Relaxed structures: GaAs/Al0.5Ga0.5As0.5P0.5 on GaAs(001)

Each layer is strained to the substrate's lattice, and an alloy is one quasirandom cell.

A superlattice of the two layers (Al12As36Ga36P12), relaxed in r2SCAN:
96
Lattice="7.9917 0 0 0 7.9917 0 0 0 33.3248" pbc="T T T"
Ga 4.007 0.037 0.709
Ga 7.982 0.005 0.688
Ga 3.997 3.959 0.725
Ga 7.991 3.992 0.699
As 1.994 0.008 2.105
As 6 0.006 2.123
As 1.992 3.988 2.122
As 6 3.99 2.125
Ga 1.99 1.995 3.534
Ga 6.002 1.998 3.539
Ga 1.998 5.997 3.521
Ga 5.994 5.994 3.528
As 3.995 1.997 4.942
As 0.002 5.995 4.941
As 3.995 5.995 4.94
As 0.001 1.996 4.956
Ga 3.996 0 6.358
Ga 0.001 3.999 6.361
Ga 3.995 3.996 6.356
Ga 0 7.989 6.362
As 1.999 3.997 7.773
As 5.993 3.997 7.773
As 1.999 7.991 7.773
As 5.993 7.991 7.773
Ga 1.998 1.997 9.186
Ga 5.994 1.997 9.188
Ga 1.998 5.994 9.187
Ga 5.993 5.995 9.189
As 0.001 1.996 10.601
As 3.994 1.996 10.6
As 0.001 5.996 10.601
As 3.995 5.996 10.598
Ga 0.004 0 12.018
Ga 0 3.996 12.011
Ga 3.996 3.998 12.006
Ga 3.992 7.99 12.015
As 2.001 3.999 13.419
As 5.991 3.998 13.416
As 2 7.989 13.441
As 5.992 7.989 13.42
Ga 2.005 2.011 14.837
Ga 5.988 2 14.822
Ga 5.994 5.992 14.833
Ga 1.997 5.982 14.852
As 7.985 2.003 16.23
As 4.004 2.008 16.253
As 4.005 5.984 16.256
As 7.982 5.987 16.257
Al 7.99 0.012 17.64
Ga 3.998 0.001 17.653
Ga 4.039 3.995 17.689
Ga 7.95 3.979 17.665
P 6.004 3.991 19.039
As 1.989 0.009 19.06
As 6.001 0.005 19.056
As 1.99 3.988 19.056
Ga 5.994 2.052 20.426
Al 6.034 5.94 20.404
Al 1.955 5.99 20.45
Al 1.996 2.003 20.48
P 4.013 2.012 21.773
P 7.974 2.012 21.775
As 4.01 5.98 21.789
P 7.975 5.978 21.783
Al 7.941 0.006 23.076
Al 4.049 0.054 23.124
Al 7.986 3.988 23.117
Ga 4 3.941 23.161
As 1.985 0.017 24.457
P 6.01 0.016 24.458
P 1.984 3.978 24.454
P 6.006 3.98 24.455
Ga 6.041 2.004 25.8
Ga 1.949 2.052 25.846
Al 1.995 5.94 25.795
Ga 5.995 5.988 25.755
As 4.011 2.014 27.191
P 7.974 2.015 27.184
As 4.009 5.976 27.187
As 7.977 5.977 27.188
Al 7.987 0.053 28.522
Ga 4 0.002 28.577
Ga 7.937 3.942 28.575
Ga 4.053 3.994 28.628
As 1.976 0.018 29.958
As 6.014 0.016 29.962
As 1.982 3.98 29.961
P 6.013 3.981 29.979
Al 1.939 5.993 31.338
Al 6.051 5.954 31.311
Al 1.998 2.001 31.391
Ga 5.995 2.039 31.36
P 4.004 2.007 32.691
P 7.985 2.005 32.693
As 4.002 5.986 32.663
P 7.984 5.987 32.693
